Relaxed surfaces of P2S3 (P2/c)

Miller indices refer to the conventional cell with roughly a = 10.8 Å, b = 4.4 Å, c = 19.3 Å, beta = 89.4°. A slab's termination, or an adsorbate's site, needn't be the most stable one. Unless it was free, the lattice is the bulk crystal's, which may come from another functional.

A (001) slab (16 P and 24 S atoms), relaxed in r2SCAN+rVV10:
40
Lattice="4.3647 0 0 0 10.7924 0 0 0 30.748" pbc="T T F"
S 1.944 1.553 6.837
S 1.937 6.337 6.927
P 0.551 0.091 7.487
P 0.534 7.788 7.581
S 3.872 3.955 7.736
S 1.691 9.35 8.491
P 2.716 2.397 8.653
P 2.722 5.475 8.723
S 4.127 0.946 9.281
S 4.121 6.939 9.394
S 0.241 3.672 11.614
S 0.237 9.619 11.781
P 1.642 5.123 12.307
P 1.649 8.188 12.445
S 2.679 1.236 12.526
S 0.497 6.623 13.348
P 3.845 2.799 13.425
P 3.816 10.515 13.555
S 2.426 4.229 14.082
S 2.402 9.083 14.251
S 2.402 1.603 16.497
S 2.426 6.457 16.666
P 3.816 0.172 17.193
P 3.845 7.888 17.323
S 0.497 4.064 17.4
S 2.679 9.45 18.222
P 1.649 2.499 18.303
P 1.642 5.564 18.441
S 0.237 1.068 18.967
S 0.241 7.015 19.134
S 4.121 3.748 21.354
S 4.127 9.741 21.467
P 2.722 5.212 22.025
P 2.716 8.29 22.095
S 1.691 1.337 22.257
S 3.872 6.731 23.012
P 0.534 2.899 23.167
P 0.551 10.595 23.261
S 1.937 4.35 23.821
S 1.944 9.133 23.911

A (001) slab (16 P and 24 S atoms), relaxed in r2SCAN+rVV10:
40
Lattice="4.3647 0 0 0 10.7924 0 0 0 30.8272" pbc="T T F"
S 0.435 3.624 6.854
S 0.435 9.637 6.913
P 1.829 5.088 7.498
P 1.832 8.181 7.567
S 2.867 1.231 7.752
S 0.679 6.622 8.485
P 4.026 2.786 8.673
P 4.02 10.491 8.715
S 2.621 4.245 9.298
S 2.606 9.041 9.378
S 2.334 1.597 11.689
S 2.358 6.478 11.867
P 3.744 0.169 12.393
P 3.781 7.895 12.544
S 0.439 4.068 12.58
S 2.618 9.456 13.447
P 1.587 2.502 13.49
P 1.577 5.562 13.633
S 0.174 1.075 14.158
S 0.17 7.002 14.346
S 4.195 3.791 16.482
S 4.191 9.718 16.669
P 2.787 5.23 17.194
P 2.777 8.29 17.337
S 1.747 1.337 17.381
S 3.926 6.725 18.247
P 0.584 2.897 18.283
P 0.621 10.623 18.435
S 2.007 4.315 18.96
S 2.03 9.195 19.139
S 1.759 1.751 21.45
S 1.744 6.547 21.53
P 0.345 0.301 22.112
P 0.338 8.006 22.155
S 3.685 4.171 22.342
S 1.498 9.561 23.076
P 2.533 2.612 23.26
P 2.536 5.704 23.329
S 3.93 1.155 23.914
S 3.93 7.169 23.973
